Relaxed structures: amorphous SiO2/HfO2 with an oxide layer of 75% Mg and 25% Sm

Each slab has the added oxide between SiO2 below and HfO2 above. Learned potentials melted, quenched and relaxed it. DFT then relaxed only its middle, for up to 12 steps.

A slab (Hf24Mg6O105Si24Sm2), relaxed in r2SCAN:
161
Lattice="10.5 0 0 0 10.5 0 0 0 28" pbc="T T F"
O 4.412 6.795 5.021
O 7.144 5.593 5.122
O 6.762 8.245 5.16
O 9.366 8.758 5.169
O 7.743 0.365 5.355
O 1.712 7.989 5.351
Si 6.051 6.814 5.536
O 9.973 4.476 5.603
O 1.966 5.513 5.557
Si 2.872 6.86 5.741
Si 7.913 9.271 5.75
O 7.751 3.126 5.9
Si 8.308 4.665 5.926
O 5.55 1.588 6.031
Si 0.274 8.526 5.989
Si 7.18 1.645 6.23
Si 0.908 4.649 6.463
O 0.64 10.018 6.48
O 3.124 0.401 6.581
O 1.903 3.441 6.986
Si 4.538 0.977 7.149
O 5.881 6.712 7.148
O 10.245 7.582 7.189
O 8.402 5.485 7.323
O 3.268 7.054 7.319
O 7.734 9.245 7.398
Si 1.796 0.036 7.451
O 4.245 4.676 7.524
O 7.498 1.3 7.808
O 0.429 5.288 7.895
Si 4.544 6.226 7.906
Si 3.195 3.532 7.998
Si 9.655 6.299 7.974
O 5.365 10.351 7.999
O 4.045 2.17 8.106
O 1.057 1.199 8.346
Si 6.973 10.341 8.357
O 2.264 9.379 8.497
O 2.393 3.442 9.421
O 9.043 6.843 9.397
O 4.867 6.322 9.467
Si 1.652 1.989 9.652
Mg 2.36 8.007 9.706
O 7.371 10.251 9.88
O 2.736 1.041 10.436
O 0.386 2.256 10.63
O 2.666 6.353 10.762
Si 4.217 5.928 10.905
Si 8.584 7.033 10.982
O 8.608 8.658 11.419
O 2.521 8.961 11.392
Si 7.968 10.148 11.373
O 4.517 4.403 11.467
O 9.829 6.212 11.649
Si 2.584 0.031 11.683
O 7.309 6.437 11.718
O 9.081 0.76 11.809
Si 0.011 1.5 12.003
O 4.764 6.876 12.081
O 6.637 0.041 12.261
O 1.18 0.452 12.399
O 3.931 0.2 12.629
O 2.719 3.064 12.87
Si 4.233 3.67 12.893
Si 5.399 0.731 13.023
O 5.346 2.415 13.047
Sm 2.809 7.36 13.013
O 1.177 5.219 13.077
O 0.093 2.67 13.182
Si 10.306 6.128 13.156
O 0.343 7.664 13.409
Si 1.372 3.646 13.563
Sm 6.27 6.485 13.756
O 4.358 4.667 14.179
O 9.334 5.601 14.342
O 2.157 9.168 14.329
O 4.522 7.964 14.469
O 10.022 10.033 14.488
O 5.574 0.429 14.606
Si 0.594 8.841 14.566
O 8.252 2.119 14.95
Mg 6.315 2.312 15.052
O 1.474 3.808 15.132
O 7.513 7.629 15.315
Hf 3.966 9.702 15.331
Mg 8.533 4.034 15.354
O 6.59 4.366 15.36
O 2.927 0.898 15.687
Hf 9.584 0.99 15.809
Mg 9.306 6.853 15.941
O 0.492 7.881 15.87
Hf 4.892 4.509 16.456
O 0.409 2.111 16.813
O 5.476 2.334 16.872
O 5.393 6.312 16.927
O 5.363 9.515 16.97
O 0.221 10.086 17.013
O 9.461 4.027 17.084
Hf 1.275 4.119 17.057
O 2.851 5.553 17.057
Hf 6.725 7.84 17.124
O 2.809 9.165 17.052
Hf 1.932 0.776 17.323
O 0.335 5.945 17.313
Hf 1.776 7.356 17.511
Mg 6.702 0.465 17.556
O 8.509 1.207 17.561
O 2.747 2.81 17.702
O 8.274 6.697 17.68
O 7.929 9.321 17.906
O 4.979 4.257 18.621
Hf 4.455 2.291 18.668
Hf 9.508 2.579 18.67
Hf 9.363 5.506 18.735
Hf 4.224 9.273 18.746
Hf 9.73 9.595 18.652
Mg 4.474 6.174 18.84
O 3.212 0.563 18.866
O 3.109 7.6 18.991
O 0.354 7.916 18.995
O 0.514 4.048 19.122
O 5.742 7.826 19.129
O 5.736 0.706 19.188
O 0.264 0.815 19.205
O 8.235 4.001 19.271
O 4.518 2.466 20.815
O 9.772 2.464 20.791
O 4.517 5.965 20.814
O 9.771 5.963 20.791
O 4.517 9.464 20.815
O 9.77 9.464 20.791
O 1.8 2.458 21
O 7.045 2.467 20.999
O 1.799 5.96 20.998
O 7.044 5.964 20.999
O 1.8 9.46 21.001
O 7.042 9.465 21.001
Hf 0.685 0.709 21.279
Hf 5.93 0.716 21.296
Hf 0.685 4.209 21.276
Hf 5.93 4.215 21.297
Hf 0.685 7.71 21.276
Hf 5.93 7.714 21.297
Hf 3.265 2.458 22.398
Hf 8.522 2.464 22.379
Hf 3.264 5.959 22.396
Hf 8.522 5.963 22.378
Hf 3.265 9.459 22.398
Hf 8.521 9.463 22.379
O 9.813 0.714 22.747
O 9.816 4.211 22.747
O 9.814 7.714 22.746
O 2.117 0.709 22.819
O 4.56 0.713 22.771
O 7.374 0.717 22.814
O 2.117 4.209 22.814
O 4.561 4.213 22.772
O 7.376 4.216 22.815
O 2.117 7.708 22.814
O 4.561 7.71 22.771
O 7.375 7.714 22.813

A slab (Hf24Mg6O105Si24Sm2), relaxed in r2SCAN:
161
Lattice="10.5 0 0 0 10.5 0 0 0 28" pbc="T T F"
O 4.008 6.889 5.055
O 0.987 2.714 5.193
O 1.86 5.415 5.181
O 1.375 8.033 5.239
O 0.278 0.039 5.385
O 5.607 4.732 5.425
O 6.736 7.254 5.439
O 9.162 8.438 5.593
Si 5.41 6.345 5.749
Si 2.464 6.873 5.651
O 5.872 1.86 5.776
Si 0.933 4.253 5.814
O 9.908 4.815 5.92
Si 0.179 8.973 5.892
Si 1.073 1.298 6.044
O 6.916 9.828 6.038
Si 6.163 3.413 6.242
Si 7.649 8.38 6.23
O 2.594 0.757 6.265
O 7.766 3.491 6.261
Si 6.219 0.589 6.773
Si 8.824 4.387 7.06
O 1.383 4.031 7.344
O 5.21 6.527 7.347
O 2.664 7.051 7.271
O 4.829 0.07 7.469
O 0.377 8.959 7.49
O 0.527 1.597 7.574
Si 3.307 0.58 7.72
O 5.564 3.476 7.743
O 8.032 5.595 7.74
O 7.77 8.082 7.841
O 7.292 1.156 7.885
Si 3.836 6.4 8.198
O 3.392 2.081 8.343
Si 0.557 3.048 8.322
O 9.531 3.603 8.3
O 3.46 4.846 8.321
Si 4.21 3.451 8.607
O 2.446 10.055 8.683
Si 8.03 6.812 8.829
Si 1.031 9.296 8.886
Si 7.009 0.879 9.529
O 3.861 7.106 9.624
O 9.367 6.741 9.696
O 10.485 10.201 9.658
O 1.132 3.068 9.794
O 6.725 6.867 9.796
O 1.46 8.072 9.857
O 5.583 0.324 10.059
O 4.805 3.636 10.134
O 7.931 10.074 10.143
O 7.586 2.21 10.248
Mg 5.958 5.236 10.471
Mg 6.089 8.804 10.459
Si 2.836 7.864 10.682
Si 9.424 10.128 10.841
O 3.964 8.941 11.222
Mg 3.692 0.392 11.29
O 9.588 1.113 11.532
Sm 10.318 5.792 11.457
Si 8.48 2.388 11.593
O 9.454 3.655 11.659
Sm 1.188 2.385 11.87
O 4.605 5.622 11.884
O 3.512 2.187 12.019
O 9.68 9.01 11.975
O 1.697 0.088 12.069
O 6.802 4.359 12.063
O 2.46 7.155 12.059
O 6.261 8.214 12.306
Hf 4.684 3.684 12.492
O 1.318 4.562 12.75
Hf 4.549 7.347 12.785
O 7.621 1.891 12.867
O 8.639 6.242 12.907
Mg 8.125 8.242 13.184
Si 7.511 5.142 13.319
Hf 0.502 10.044 13.58
O 6.255 5.935 14.039
O 0.471 1.486 14.088
O 3.525 4.341 14.111
O 5.639 2.877 14.192
Si 1.957 4.813 14.213
Si 7.244 2.538 14.319
O 8.008 4.002 14.38
O 9.148 9.703 14.406
O 1.756 6.281 14.839
O 4.518 7.526 14.772
O 1.92 9.378 14.904
O 7.223 8.127 14.955
Si 6.035 7.077 15.229
O 2.8 1.657 15.293
O 1.247 3.761 15.257
Si 1.242 2.146 15.368
O 7.643 1.532 15.481
O 5.547 10.05 15.623
Mg 4.27 3.219 15.665
Hf 7.583 10.02 15.745
Hf 1.973 7.791 16.129
Hf 3.773 0.049 16.205
O 6.209 6.481 16.678
O 0.545 1.735 16.758
O 4.832 1.731 16.859
O 0.351 8.277 17.043
O 4.335 4.653 17.186
O 3.439 8.643 17.161
O 8.181 9.451 17.532
O 1.502 5.513 18.025
O 2.815 0.581 18.052
O 8.127 4.983 18.064
Hf 6.141 5.238 18.186
Hf 9.705 8.805 18.545
Hf 1.144 1.603 18.609
Hf 9.954 5.089 18.696
Hf 4.463 1.662 18.766
Hf 3.163 4.852 18.777
O 2.709 2.968 18.909
Mg 4.441 8.589 18.868
O 0.073 3.279 19.222
O 5.387 3.501 19.22
O 5.094 6.653 19.175
O 0.181 10.406 19.191
O 5.222 10.369 19.216
O 10.151 6.955 19.277
O 3.951 1.603 20.868
O 9.202 1.606 20.857
O 3.951 5.102 20.868
O 9.205 5.108 20.854
O 3.947 8.61 20.869
O 9.201 8.617 20.854
O 1.233 1.607 21.06
O 6.479 1.604 21.062
O 1.234 5.104 21.056
O 6.479 5.107 21.054
O 1.23 8.608 21.061
O 6.477 8.607 21.055
Hf 0.119 3.355 21.339
Hf 5.366 3.355 21.348
Hf 0.12 6.856 21.337
Hf 5.365 6.856 21.349
Hf 0.117 10.359 21.342
Hf 5.363 10.356 21.351
Hf 7.957 1.605 22.445
Hf 7.955 5.107 22.439
Hf 7.954 8.607 22.44
Hf 2.703 1.603 22.454
Hf 2.702 5.101 22.452
Hf 2.701 8.605 22.455
O 3.999 3.351 22.824
O 9.25 3.357 22.81
O 4 6.854 22.825
O 9.252 6.859 22.807
O 3.999 10.355 22.83
O 9.25 10.359 22.817
O 1.555 3.356 22.875
O 6.81 3.359 22.87
O 1.558 6.853 22.87
O 6.811 6.858 22.868
O 1.555 10.357 22.875
O 6.809 10.354 22.873

A slab (Hf24Mg6O105Si24Sm2), relaxed in r2SCAN:
161
Lattice="10.5 0 0 0 10.5 0 0 0 28" pbc="T T F"
O 7.545 0.778 5.11
O 10.329 0.141 5.226
O 1.851 8.677 5.337
O 4.796 1.503 5.453
O 2.276 0.732 5.604
O 6.737 3.185 5.622
O 2.401 5.958 5.555
Si 8.825 0.057 5.838
O 4.416 7.71 5.839
O 8.548 8.969 5.833
Si 6.364 1.635 5.867
Si 1.202 10.078 5.931
O 6.147 5.694 6.033
Si 2.773 7.508 5.991
O 2.776 3.269 6.114
Si 3.366 1.736 6.22
Si 2.027 4.667 6.523
O 0.393 4.509 6.569
Si 6.69 4.343 6.734
O 9.346 6.672 6.774
Si 5.548 6.995 6.795
Si 8.456 7.984 7.099
O 8.212 4.478 7.277
O 6.854 7.806 7.307
O 8.913 0.657 7.37
O 6.475 1.238 7.449
Si 9.656 5.201 7.385
O 0.888 9.844 7.521
O 2.497 7.604 7.59
O 3.584 1.217 7.736
O 5.593 3.934 7.876
O 2.55 5.073 8.011
O 4.798 6.534 8.155
Si 7.773 1.135 8.432
O 9.142 8.653 8.403
Si 3.217 6.475 8.501
Si 0.05 9.358 8.824
O 10.115 5.268 8.932
Si 3.966 1.01 9.332
Si 5.48 3.82 9.476
O 0.854 8.107 9.459
O 4.811 10.133 9.66
O 8.04 1.896 9.76
O 4.967 2.299 9.758
O 7.003 4.214 9.88
O 2.856 6.776 10.049
O 10.167 10.434 9.966
O 2.733 1.168 10.313
O 1.454 3.855 10.254
O 4.461 4.732 10.286
Si 0.209 4.758 10.348
Si 7.98 3.32 10.775
Si 1.402 7.501 10.894
Mg 2.994 3.102 10.974
O 9.45 3.881 10.974
Si 5.224 9.613 11.209
O 0.415 6.152 11.281
O 5.32 7.975 11.391
O 6.657 10.412 11.456
Si 10.29 10.07 11.593
O 0.861 8.871 11.736
Hf 4.232 6.182 11.764
O 7.273 3.169 12.194
O 2.54 7.381 12.162
O 8.906 9.487 12.171
Mg 2.404 0.479 12.277
O 4.191 10.171 12.3
O 0.393 0.822 12.383
O 3.04 4.787 12.526
O 6.005 5.52 12.736
O 2.895 2.304 12.824
Si 7.589 10.207 12.811
Si 7.087 4.398 13.35
Si 2.421 3.661 13.544
Mg 10.455 5.513 13.54
O 0.797 3.745 13.64
O 8.52 5.074 13.595
Mg 6.26 7.31 13.621
O 8.17 0.987 13.652
Mg 10.157 2.073 13.676
O 6.714 9.21 13.733
Si 2.461 7.744 13.779
O 4.041 7.279 14.076
O 2.354 9.294 14.135
O 1.406 6.689 14.452
O 6.424 3.563 14.591
Sm 4.565 9.821 14.595
O 3.192 3.929 14.966
O 5.857 1.091 15.26
O 3.35 1.23 15.434
O 6.466 6.905 15.426
O 9.771 1.916 15.611
Hf 4.765 2.788 15.633
Hf 7.71 1.538 15.686
Sm 2.83 5.965 16.365
O 4.895 4.58 16.83
O 4.381 9.624 16.904
O 8.376 0.096 16.97
O 0.946 4.803 16.952
O 1.176 10.082 17.03
Hf 6.363 6.213 17.116
O 7.211 2.761 17.214
Hf 3.001 0.606 17.253
Hf 10.285 1.052 17.342
O 8.271 5.431 17.259
Mg 10.135 6.243 17.569
O 4.38 2.123 17.683
O 1.606 2 17.845
O 4.462 6.95 17.831
O 1.585 7.232 17.754
O 6.778 7.891 18.187
O 9.632 7.989 18.266
O 9.744 2.595 18.498
Hf 8.205 3.919 18.523
Hf 1.01 3.772 18.587
Hf 4.861 8.747 18.597
Hf 0.994 8.814 18.617
Hf 8.137 9.312 18.577
Hf 4.652 3.787 18.668
O 2.901 4.61 19.034
O 6.374 4.784 19.122
O 2.944 9.879 19.083
O 9.95 10.356 19.121
O 9.953 5.026 19.189
O 6.344 10.168 19.177
O 1.151 3.691 20.778
O 4.653 3.691 20.775
O 8.155 3.693 20.773
O 1.145 8.943 20.77
O 4.654 8.941 20.77
O 8.164 8.943 20.77
O 1.152 0.97 20.965
O 4.653 0.966 20.966
O 8.155 0.969 20.962
O 1.15 6.217 20.966
O 4.651 6.216 20.967
O 8.152 6.219 20.962
Hf 2.899 5.102 21.26
Hf 6.402 5.103 21.257
Hf 9.9 5.1 21.258
Hf 2.9 10.355 21.253
Hf 6.405 10.354 21.252
Hf 9.903 10.351 21.255
Hf 1.152 2.436 22.36
Hf 4.653 2.438 22.357
Hf 8.155 2.436 22.355
Hf 1.149 7.689 22.354
Hf 4.652 7.689 22.354
Hf 8.154 7.689 22.353
O 2.902 3.731 22.733
O 6.404 3.73 22.728
O 9.898 3.728 22.731
O 2.898 8.982 22.721
O 6.405 8.981 22.722
O 9.903 8.98 22.733
O 2.902 1.29 22.781
O 6.404 1.289 22.78
O 9.902 1.285 22.783
O 2.901 6.542 22.782
O 6.402 6.541 22.78
O 9.899 6.537 22.782

A slab (Hf24Mg6O105Si24Sm2), relaxed in r2SCAN:
161
Lattice="10.5 0 0 0 10.5 0 0 0 28" pbc="T T F"
O 6.318 6.711 5.138
O 3.939 5.173 5.161
O 8.316 8.392 5.316
O 1.421 1.264 5.392
O 9.181 1.003 5.458
O 1.202 4.577 5.456
O 3.978 0.631 5.593
O 5.67 9.144 5.625
O 0.269 9.429 5.593
O 8.992 4.563 5.654
O 10.44 6.802 5.664
O 6.534 1.057 5.817
Si 5.37 5.598 5.83
Si 6.825 8.054 5.899
Si 0.126 0.5 5.975
O 6.305 4.277 5.986
Si 2.709 4.539 6.049
Si 9.786 8.22 6.023
Si 10.389 5.257 6.137
Si 5.329 0.082 6.267
Si 2.78 1.459 6.261
O 3.137 3.019 6.346
Si 7.97 1.132 6.539
Si 7.769 4.099 6.644
O 8.038 2.604 7.175
O 4.993 6.322 7.23
O 2.613 5.385 7.433
O 7.034 8.044 7.528
O 0.086 0.824 7.588
O 9.595 8.329 7.638
O 8.042 10.459 7.651
O 2.591 0.856 7.762
O 10.423 5.112 7.771
O 5.168 0.045 7.89
O 7.86 4.992 7.994
Si 8.206 8.943 8.217
Si 3.793 6.082 8.273
Si 1.27 0.757 8.689
O 3.781 7.858 8.652
Si 9.235 4.966 8.864
Si 4.553 9.31 9.029
O 9.344 3.505 9.498
O 1.083 2.076 9.601
O 4.072 5.259 9.607
O 1.166 9.932 9.628
O 8.559 9.04 9.782
O 9.038 6.076 10.042
O 5.829 8.881 10.003
O 3.624 10.173 10.083
O 9.296 1.066 10.432
Si 10.197 2.457 10.358
O 6.559 5.336 10.478
Si 4.997 5.13 10.95
Si 2.23 9.798 10.881
Si 8.915 10.099 10.931
Si 7.834 6.022 11.14
O 4.905 3.595 11.501
Si 6.367 8.84 11.53
O 7.445 7.553 11.721
O 7.445 10.125 11.736
O 10.428 3.105 11.777
O 2.369 8.523 11.78
O 1.679 0.555 11.94
O 4.676 6.178 12.075
O 9.974 9.572 12.075
O 7.246 2.709 12.53
O 8.366 5.389 12.546
O 5.321 8.934 12.722
Si 5.68 3.067 12.825
Mg 3.718 7.626 12.785
Si 0.289 0.219 12.987
Mg 7.551 0.897 13.244
Hf 9.149 3.492 13.287
O 9.556 1.236 13.372
O 5.025 1.684 13.399
Mg 8.464 7.18 13.513
Hf 2.958 0.964 13.824
O 5.545 4.159 14.029
O 0.061 4.513 14.179
O 1.204 10.416 14.254
O 2.5 2.527 14.702
O 4.192 7.2 14.699
O 9.825 7.008 14.815
O 6.989 7.437 14.779
Mg 5.471 8.948 14.816
O 7.083 0.052 14.924
O 8.164 3.253 15.018
Hf 5.723 5.865 14.969
O 4.024 10.45 15.112
Si 0.236 5.733 15.188
Mg 5.539 1.324 15.403
O 1.806 6.008 15.448
Hf 8.355 0.25 16.52
Sm 2.943 3.787 16.5
O 7.073 5.329 16.523
O 9.94 5.231 16.637
O 4.561 5.475 16.619
O 9.765 9.276 16.627
Hf 3.17 7.156 16.663
O 4.727 8.624 16.745
O 9.579 1.904 16.809
O 4.306 1.988 16.805
Sm 8.423 7.325 16.815
O 6.965 1.732 17.041
Hf 8.243 3.562 16.968
Mg 3.301 10.389 17.097
O 2.057 8.666 17.226
O 7.297 9.409 17.492
O 2.193 5.915 17.934
O 1.415 3.456 18.01
O 1.595 0.461 18.08
Hf 0.417 9.178 18.252
Hf 0.277 1.883 18.415
Hf 5.464 2.117 18.413
Hf 0.469 5.294 18.443
Hf 5.728 5.431 18.376
O 6.828 3.723 18.501
O 6.917 7.048 18.539
Hf 5.696 8.73 18.454
O 9.999 7.229 18.657
O 4.652 0.136 18.785
O 9.507 3.707 18.835
O 4.356 7.127 18.837
O 9.56 0.186 18.886
O 4.31 3.751 18.851
O 0.288 1.925 20.509
O 5.539 1.926 20.511
O 0.289 5.435 20.507
O 5.539 5.431 20.511
O 0.291 8.932 20.508
O 5.54 8.932 20.511
O 3.012 1.935 20.705
O 8.261 1.936 20.705
O 3.012 5.435 20.706
O 8.26 5.435 20.703
O 3.012 8.934 20.704
O 8.263 8.933 20.704
Hf 4.127 0.184 20.994
Hf 9.377 0.185 20.992
Hf 4.126 3.685 20.997
Hf 9.375 3.686 20.994
Hf 4.127 7.186 20.994
Hf 9.377 7.185 20.992
Hf 1.541 1.932 22.093
Hf 6.792 1.932 22.095
Hf 1.54 5.434 22.093
Hf 6.792 5.434 22.095
Hf 1.541 8.933 22.093
Hf 6.793 8.933 22.095
O 0.248 0.184 22.465
O 2.688 0.184 22.518
O 5.499 0.185 22.467
O 7.94 0.183 22.517
O 0.248 3.686 22.463
O 2.689 3.684 22.521
O 5.498 3.684 22.469
O 7.939 3.685 22.521
O 0.248 7.186 22.465
O 2.689 7.184 22.519
O 5.498 7.188 22.467
O 7.94 7.182 22.519

A slab (Hf24Mg6O105Si24Sm2), relaxed in r2SCAN:
161
Lattice="10.5 0 0 0 10.5 0 0 0 29" pbc="T T F"
O 1.486 5.811 5.482
O 2.027 2.975 5.738
O 1.448 0.438 5.776
O 0.643 8.482 5.838
O 9.312 0.175 6.157
O 3.98 1.221 6.153
O 10.128 4.132 6.235
Si 1.259 4.335 6.195
O 6.756 0.891 6.319
Si 1.515 7.2 6.391
O 5.111 9.277 6.399
Si 0.287 9.986 6.398
Si 2.407 1.551 6.471
O 3.102 7.544 6.605
Si 5.26 0.381 6.724
Si 8.188 0.898 7.131
Si 4.492 8.036 7.283
O 7.865 5.227 7.411
O 8.543 2.497 7.457
Si 9.067 4.085 7.49
O 5.612 6.841 7.478
O 1.867 4.511 7.698
O 0.76 6.857 7.797
O 0.387 9.993 8.021
O 2.063 1.444 8.102
O 5.217 0.581 8.324
Si 6.961 6.324 8.277
O 8.077 10.421 8.476
Si 0.943 5.465 8.618
O 10.018 4.666 8.741
O 7.754 7.709 8.71
O 4.125 8.691 8.739
Si 0.948 0.635 9.022
O 10.277 1.74 9.384
Si 7.724 9.151 9.409
Si 4.861 9.972 9.433
O 6.532 5.472 9.578
O 6.261 9.378 10.029
O 8.108 3.35 10.06
O 1.585 5.542 10.111
O 1.427 0.086 10.435
Si 9.347 2.399 10.531
O 8.839 9 10.572
O 4.106 0.164 10.665
Si 7.39 4.676 10.685
O 8.77 1.178 11.42
O 8.441 5.68 11.379
O 4.154 2.668 11.512
O 3.857 5.28 11.535
O 10.2 3.285 11.561
Si 2.228 5.487 11.623
O 6.283 1.174 11.67
O 6.343 4.204 11.836
Si 4.674 1.126 11.854
Si 1.374 0.041 12.05
Si 4.737 4.066 12.136
Si 9.078 9.068 12.134
O 1.8 6.783 12.425
Si 7.6 0.989 12.532
O 10.407 9.895 12.519
O 1.837 4.156 12.56
O 1.408 1.568 12.732
O 2.326 9.502 12.7
Si 0.659 3.076 12.831
Si 8.294 6.279 12.896
O 9.373 7.632 12.869
O 7.844 9.85 12.927
O 6.93 7.111 13.078
O 4.298 0.81 13.343
O 4.783 3.853 13.747
O 7.792 1.902 13.825
Hf 1.228 8.099 13.822
Mg 3.319 2.309 13.923
O 8.487 5.071 13.943
Mg 6.938 3.714 14.235
O 10.499 3.12 14.29
Hf 7.024 8.398 14.651
O 0.36 6.681 14.943
O 2.693 8.575 15.116
Sm 9.677 0.993 15.23
O 0.258 9.53 15.212
Mg 10.101 4.905 15.304
O 5.253 8.247 15.33
O 2.769 3.022 15.564
O 3.495 6.118 15.594
Mg 4.303 4.324 15.676
O 7.945 7.158 15.749
Si 3.846 7.651 15.74
O 7.914 9.944 15.667
Mg 9.83 7.932 16.044
O 6.262 3.626 16.119
O 0.732 1.361 16.953
Sm 1.942 9.892 16.995
O 0.808 4.698 17.139
O 8.741 1.41 17.311
Hf 2.135 2.84 17.433
O 8.599 4.605 17.397
O 0.955 7.829 17.382
O 3.591 7.945 17.369
O 3.345 1.185 17.522
O 3.468 4.547 17.575
Hf 7.334 2.942 17.665
Hf 2.095 6.191 17.707
O 8.937 8.35 17.721
Hf 7.64 10.025 17.7
Mg 7.623 6.67 17.768
O 6.25 0.993 17.89
O 6.304 8.687 18.139
O 5.864 6.203 18.601
Hf 9.955 4.627 18.947
Hf 10.096 1.237 18.971
Hf 4.619 1.263 19.018
O 0.667 9.968 18.961
O 0.705 2.933 19.055
O 5.938 3.154 19.053
Hf 4.71 4.693 19.123
Hf 4.751 8.022 19.052
Hf 10.283 8.057 19.108
O 0.808 6.216 19.272
O 3.41 2.89 19.508
O 8.669 2.935 19.473
O 3.397 6.412 19.485
O 8.774 6.418 19.486
O 3.855 9.872 19.466
O 8.598 10.214 19.499
O 9.88 1.19 21.147
O 4.633 1.181 21.159
O 4.637 4.683 21.156
O 9.882 4.687 21.15
O 4.637 8.175 21.162
O 9.884 8.184 21.151
O 2.106 1.176 21.343
O 2.107 4.675 21.344
O 2.111 8.174 21.349
O 7.353 1.19 21.35
O 7.355 4.692 21.355
O 7.355 8.187 21.354
Hf 3.223 2.927 21.636
Hf 8.468 2.94 21.635
Hf 3.225 6.423 21.64
Hf 8.47 6.439 21.639
Hf 3.223 9.927 21.641
Hf 8.468 9.939 21.634
Hf 0.633 1.178 22.731
Hf 5.884 1.185 22.744
Hf 0.634 4.676 22.734
Hf 5.884 4.685 22.746
Hf 0.635 8.176 22.735
Hf 5.886 8.183 22.748
O 4.59 2.935 23.113
O 9.84 2.935 23.107
O 4.587 6.427 23.121
O 9.838 6.434 23.113
O 4.587 9.932 23.12
O 9.837 9.939 23.105
O 1.782 2.924 23.157
O 7.033 2.937 23.166
O 1.779 6.423 23.158
O 7.032 6.439 23.172
O 1.778 9.925 23.158
O 7.03 9.937 23.163

A slab (Hf24Mg6O105Si24Sm2), relaxed in r2SCAN:
161
Lattice="10.5 0 0 0 10.5 0 0 0 28" pbc="T T F"
O 3.78 10.468 5.002
O 1.109 0.936 5.081
O 9.047 0.356 5.291
O 6.567 9.819 5.261
O 8.426 7.992 5.419
Si 2.573 0.771 5.761
Si 8.095 9.594 5.793
Si 10.237 1.318 5.916
O 10.096 2.97 5.926
O 6.473 6.124 5.918
Si 5.128 10.182 5.926
O 3.135 2.263 6.1
O 8.878 5.301 6.165
Si 7.968 6.648 6.275
O 5.051 3.951 6.445
O 5.435 1.147 6.608
O 4.681 8.892 6.811
Si 4.541 2.48 6.896
Si 9.962 4.317 6.888
Si 5.628 5.337 7.068
O 0.673 5.413 7.168
O 2.347 10.496 7.197
O 8.275 9.634 7.406
O 10.433 0.871 7.47
O 2.32 7.533 7.586
O 4.578 6.407 7.676
O 7.896 7.128 7.844
Si 3.906 7.888 7.825
O 10.276 7.886 8.049
Si 0.96 6.769 8.061
Si 1.273 0.52 8.301
O 9.624 3.639 8.335
O 6.603 4.826 8.267
Si 8.754 8.41 8.357
O 4.354 2.448 8.503
O 1.519 2.036 8.942
O 4.252 8.354 9.34
O 1.253 6.187 9.573
O 1.259 10.049 9.598
Si 6.649 5.105 9.849
Si 9.137 3.644 9.866
O 8.713 8.613 9.988
O 6.176 6.602 10.226
O 8.484 2.224 10.302
Mg 4.114 2.577 10.263
Si 1.263 2.797 10.339
O 8.193 4.881 10.294
O 2.483 3.886 10.447
Si 4.749 7.334 10.491
O 3.557 0.651 10.562
O 3.718 6.115 10.571
O 0.017 3.738 10.684
O 5.788 4.01 10.73
Si 2.234 5.53 10.673
Si 2.086 0.142 10.89
O 1.219 1.547 11.389
O 7.756 10.469 11.413
Si 8.497 9.014 11.578
Si 8.166 1.505 11.727
O 4.875 8.204 11.854
O 4.329 2.622 12.242
O 1.802 5.803 12.165
Si 5.707 3.42 12.299
O 7.474 7.941 12.291
O 2.042 9.902 12.29
O 6.895 2.284 12.411
O 9.702 9.163 12.681
Sm 4.253 0.392 12.796
O 9.208 1.564 12.932
O 9.797 5.767 12.872
Mg 0.315 0.425 12.959
Si 6.027 8.193 13.044
O 5.9 4.543 13.396
Si 0.781 5.817 13.417
O 5.913 9.657 13.658
Sm 7.942 5.727 13.937
O 5.84 7.009 14.081
O 1.213 4.553 14.338
O 1.077 7.194 14.264
Mg 7.751 1.961 14.489
O 3.556 0.138 14.82
O 5.673 1.873 14.776
Mg 4.807 5.512 14.763
Hf 10.255 8.53 14.771
O 0.613 10.409 14.807
O 8.174 3.819 15.165
O 8.747 7.349 15.255
O 3.834 3.855 15.415
O 7.659 0.269 15.54
Mg 5.576 10.338 15.474
Si 4.914 2.717 15.897
Hf 2.116 0.3 16.101
Hf 1.845 4.047 16.106
O 1.231 2.152 16.353
O 1.853 8.804 16.642
O 4.75 6.114 16.659
O 10.204 5.078 16.8
O 4.056 1.709 16.881
O 2.138 5.871 16.911
O 4.679 9.063 16.862
O 9.841 9.093 16.855
O 6.021 3.327 17.014
Hf 8.583 3.974 17.096
O 9.195 2.015 17.246
Hf 8.401 0.047 17.306
Mg 8.569 7.299 17.279
Hf 3.276 7.5 17.299
O 7.467 5.589 17.769
O 7.425 8.748 17.866
O 1.592 0.36 18.189
O 6.674 0.671 18.226
O 1.626 3.751 18.284
Hf 5.583 5.476 18.336
Hf 0.421 2.072 18.407
Hf 0.727 5.62 18.534
Hf 0.631 9.039 18.471
Hf 5.197 1.98 18.572
Hf 5.684 9.268 18.556
O 9.844 7.231 18.858
O 4.707 7.323 18.936
O 1.936 7.438 18.856
O 9.719 0.196 19.02
O 9.646 3.849 19.019
O 4.565 3.88 19.046
O 4.328 0.268 19.102
O 0.43 2.06 20.646
O 0.433 5.556 20.644
O 0.432 9.057 20.645
O 5.686 9.057 20.65
O 5.683 2.061 20.651
O 5.683 5.562 20.652
O 3.158 2.063 20.848
O 8.403 2.061 20.839
O 3.156 5.564 20.846
O 8.406 5.564 20.839
O 3.155 9.065 20.847
O 8.407 9.061 20.84
Hf 4.271 0.313 21.139
Hf 9.521 0.313 21.127
Hf 4.272 3.815 21.136
Hf 9.52 3.812 21.125
Hf 4.27 7.315 21.138
Hf 9.522 7.312 21.126
Hf 1.684 2.062 22.232
Hf 6.937 2.06 22.233
Hf 1.684 5.56 22.232
Hf 6.939 5.562 22.233
Hf 1.682 9.061 22.233
Hf 6.939 9.059 22.233
O 0.391 0.312 22.601
O 5.645 0.311 22.608
O 0.391 3.812 22.6
O 5.644 3.814 22.608
O 0.39 7.312 22.601
O 5.644 7.317 22.608
O 2.831 0.313 22.663
O 8.087 0.311 22.655
O 2.832 3.812 22.66
O 8.085 3.812 22.652
O 2.83 7.312 22.661
O 8.087 7.31 22.656
